Relaxed surfaces of MnV2O7 (Pa-3)

Miller indices refer to the conventional cell with roughly a = 8.4 Å. A slab's termination, or an adsorbate's site, needn't be the most stable one. Unless it was free, the lattice is the bulk crystal's, which may come from another functional.

A (100) slab (4 Mn, 28 O and 8 V atoms), relaxed in r2SCAN+U:
40
Lattice="8.3274 0 0 0 8.3274 0 0 0 23.9818" pbc="T T F"
O 3.475 0.451 7.443
O 0.719 4.597 7.498
O 3.702 2.751 8.808
O 0.448 6.905 8.85
V 3.238 1.047 8.878
V 0.968 5.219 8.921
O 1.561 0.886 9.326
O 2.646 5.078 9.37
Mn 4.017 4.075 9.965
Mn 0.206 8.254 10.002
O 4.247 0.104 10.063
O 8.307 4.296 10.132
O 5.708 3.288 10.296
O 6.853 7.517 10.447
O 7.824 1.582 10.628
O 4.793 5.714 10.569
V 7.269 3.143 10.899
V 5.248 7.298 10.905
O 3.205 3.411 11.392
O 1.103 7.625 11.4
O 7.211 3.465 12.607
O 5.114 7.592 12.608
V 3.064 3.144 13.1
V 1.055 7.316 13.108
O 0.503 5.755 13.392
O 3.526 1.569 13.465
O 1.457 3.354 13.547
O 2.618 7.469 13.702
O 0.022 0.149 13.869
O 4.054 4.297 13.93
Mn 8.107 4.099 14.002
Mn 4.305 8.252 14.042
O 5.683 0.916 14.631
O 6.748 5.064 14.671
V 7.358 1.066 15.083
V 5.072 5.221 15.122
O 7.866 2.756 15.156
O 4.612 6.923 15.201
O 7.608 0.443 16.505
O 4.833 4.612 16.552

A (100) slab with H2O added as an adsorbate (2 H, 4 Mn, 29 O and 8 V atoms), relaxed in r2SCAN+U with the first 12 atoms held:
43
Lattice="8.3274 0 0 0 8.3274 0 0 0 23.9818" pbc="T T F"
O 3.467 0.627 6.025
O 0.883 4.529 6.38
V 3.272 1.07 7.52
O 3.663 2.796 7.589
O 0.462 6.886 7.635
V 1.031 5.221 7.785
O 1.612 0.845 7.981
O 2.665 5.098 8.374
O 4.333 0.034 8.575
Mn 4.095 4.062 8.765
Mn 0.277 8.268 8.76
O 8.297 4.355 8.969
O 5.756 3.184 8.998
O 5.019 5.678 9.134
O 6.919 7.613 9.336
O 7.981 1.618 9.398
V 5.283 7.288 9.554
V 7.301 3.132 9.677
O 1.271 7.631 10.088
O 3.443 3.461 10.311
O 4.819 7.483 11.211
O 7.175 3.43 11.373
V 0.991 7.269 11.762
V 3.007 3.095 11.935
O 0.278 5.761 11.94
O 3.291 1.454 12.249
O 1.375 3.381 12.2
O 8.29 0.178 12.411
O 2.478 7.311 12.545
Mn 4.17 8.172 12.71
Mn 8.072 4.122 12.787
O 3.903 4.117 13.005
O 5.61 0.866 13.097
O 6.589 5.031 13.336
V 7.256 1.004 13.634
O 7.764 2.676 13.87
O 4.567 6.917 13.922
V 5.003 5.203 13.968
O 0.69 4.854 14.463
H 0.266 5.677 14.747
O 7.462 0.226 14.999
H 0.467 4.19 15.134
O 4.964 4.748 15.481

A (100) slab with NH3 added as an adsorbate (3 H, 4 Mn, 1 N, 28 O and 8 V atoms), relaxed in r2SCAN+U with the first 12 atoms held:
44
Lattice="8.3274 0 0 0 8.3274 0 0 0 23.9818" pbc="T T F"
O 3.467 0.627 6.025
O 0.883 4.529 6.38
V 3.272 1.07 7.52
O 3.663 2.796 7.589
O 0.462 6.886 7.635
V 1.031 5.221 7.785
O 1.612 0.845 7.981
O 2.665 5.098 8.374
O 4.333 0.034 8.575
Mn 4.095 4.062 8.765
Mn 0.277 8.268 8.76
O 8.297 4.355 8.969
O 5.734 3.214 8.984
O 5.009 5.693 9.132
O 7.932 1.587 9.296
O 6.93 7.584 9.382
V 5.282 7.288 9.56
V 7.292 3.114 9.657
O 1.319 7.742 10.119
O 3.458 3.478 10.339
O 4.785 7.461 11.225
O 7.238 3.307 11.33
O 0.295 5.746 11.704
V 0.996 7.276 11.733
V 3.049 3.088 11.957
O 3.276 1.421 12.255
O 1.435 3.414 12.255
O 8.249 0.128 12.455
O 2.449 7.265 12.58
Mn 4.124 8.138 12.712
Mn 8.166 4.284 12.753
O 3.951 4.089 13.045
O 5.592 0.839 13.099
O 6.604 5.151 13.14
V 7.203 0.948 13.637
O 7.694 2.714 13.931
V 5.09 5.218 13.923
O 4.539 6.906 13.942
H 1.635 5.159 14.17
N 0.655 4.937 14.339
H 0.198 5.79 14.658
H 8.067 3.018 14.776
O 7.362 0.195 15.009
O 5.217 4.724 15.419

A (100) slab with NH3 added as an adsorbate (3 H, 4 Mn, 1 N, 28 O and 8 V atoms), relaxed in r2SCAN+U with the first 12 atoms held:
44
Lattice="8.3274 0 0 0 8.3274 0 0 0 23.9818" pbc="T T F"
O 3.467 0.627 6.025
O 0.883 4.529 6.38
V 3.272 1.07 7.52
O 3.663 2.796 7.589
O 0.462 6.886 7.635
V 1.031 5.221 7.785
O 1.612 0.845 7.981
O 2.665 5.098 8.374
O 4.333 0.034 8.575
Mn 4.095 4.062 8.765
Mn 0.277 8.268 8.76
O 8.297 4.355 8.969
O 5.751 3.191 8.977
O 5.016 5.684 9.13
O 7.973 1.609 9.381
O 6.918 7.606 9.352
V 5.279 7.288 9.558
V 7.294 3.127 9.668
O 1.28 7.635 10.091
O 3.466 3.472 10.328
O 4.796 7.47 11.219
O 7.17 3.412 11.35
V 0.97 7.254 11.751
V 3.016 3.071 11.933
O 0.272 5.736 11.901
O 3.293 1.427 12.233
O 1.382 3.349 12.182
O 8.237 0.14 12.39
O 2.436 7.296 12.586
Mn 4.151 8.142 12.723
Mn 8.091 4.106 12.797
O 5.577 0.83 13.149
O 3.859 4.105 13.051
O 6.599 4.996 13.357
V 7.243 0.975 13.64
O 7.763 2.637 13.845
O 4.537 6.866 13.925
V 5.015 5.168 13.983
H 1.734 5.102 14.171
N 0.77 4.876 14.407
H 0.3 5.714 14.738
O 7.489 0.2 15.002
H 0.757 4.176 15.143
O 4.948 4.72 15.499

A (100) slab with NH3 added as an adsorbate (3 H, 4 Mn, 1 N, 28 O and 8 V atoms), relaxed in r2SCAN+U with the first 12 atoms held:
44
Lattice="8.3274 0 0 0 8.3274 0 0 0 23.9818" pbc="T T F"
O 3.467 0.627 6.025
O 0.883 4.529 6.38
V 3.272 1.07 7.52
O 3.663 2.796 7.589
O 0.462 6.886 7.635
V 1.031 5.221 7.785
O 1.612 0.845 7.981
O 2.665 5.098 8.374
O 4.333 0.034 8.575
Mn 4.095 4.062 8.765
Mn 0.277 8.268 8.76
O 8.297 4.355 8.969
O 5.754 3.154 9.024
O 5.021 5.659 9.145
O 6.924 7.628 9.318
O 8.005 1.634 9.417
V 5.284 7.288 9.563
V 7.304 3.129 9.672
O 1.215 7.611 10.127
O 3.417 3.521 10.313
O 4.845 7.528 11.186
O 7.146 3.411 11.397
V 1.02 7.16 11.793
V 3.117 3.022 11.918
O 3.361 1.36 12.042
O 0.34 5.637 11.986
O 1.517 3.356 12.332
O 2.53 7.199 12.538
O 0.016 0.014 12.553
Mn 8.12 3.977 12.759
Mn 4.163 8.142 12.8
O 4.176 3.876 13.002
O 5.653 0.829 13.135
V 7.283 0.911 13.708
O 6.873 4.863 13.678
O 4.747 6.699 13.746
O 7.92 2.541 13.842
V 5.163 5.04 13.996
H 2.389 0.547 14.542
N 3.403 0.491 14.572
H 3.788 1.408 14.777
O 7.427 0.233 15.134
H 3.686 8.166 15.296
O 4.89 4.693 15.517

A (100) slab (4 Mn, 28 O and 8 V atoms), relaxed in r2SCAN+U with the first 12 atoms held:
40
Lattice="8.3274 0 0 0 8.3274 0 0 0 23.9818" pbc="T T F"
O 3.467 0.627 6.025
O 0.883 4.529 6.38
V 3.272 1.07 7.52
O 3.663 2.796 7.589
O 0.462 6.886 7.635
V 1.031 5.221 7.785
O 1.612 0.845 7.981
O 2.665 5.098 8.374
O 4.333 0.034 8.575
Mn 4.095 4.062 8.765
Mn 0.277 8.268 8.76
O 8.297 4.355 8.969
O 5.766 3.177 8.958
O 5.003 5.674 9.189
O 6.916 7.613 9.295
O 7.985 1.625 9.419
V 5.286 7.297 9.56
V 7.293 3.133 9.658
O 1.218 7.641 10.126
O 3.454 3.43 10.296
O 4.88 7.567 11.213
O 7.092 3.47 11.359
V 1.017 7.293 11.824
V 3.033 3.134 11.942
O 0.332 5.78 12.05
O 1.399 3.441 12.195
O 3.316 1.507 12.294
O 0.01 0.181 12.519
O 2.545 7.347 12.521
Mn 8.034 4.102 12.722
Mn 4.219 8.22 12.728
O 3.973 4.184 12.951
O 5.646 0.923 13.127
O 6.702 5.022 13.491
V 7.282 1.055 13.704
O 7.842 2.726 13.848
O 4.639 6.952 13.908
V 5.048 5.232 13.981
O 7.44 0.37 15.11
O 4.883 4.796 15.482
